Relaxed crystal structures

Mg2BN2Br (C2/c), relaxed in HSE06:
{"group": "C2/c", "cell": {"a": 9.134, "b": 6.602, "c": 6.508, "beta": 109.18}, "sites": [["Mg", "8f", 0.242, 0.1021, 0.1622], ["B", "4e", 0, 0.8866, 0.25], ["N", "8f", 0.1546, 0.1128, 0.8219], ["Br", "4e", 0, 0.3694, 0.25]]}

MgHgO2 (R-3m), relaxed in HSE06:
{"group": "R-3m", "cell": {"a": 3.217, "c": 17.974}, "sites": [["Mg", "3a", 0, 0, 0], ["Hg", "3b", 0, 0, 0.5], ["O", "6c", 0, 0, 0.3908]]}
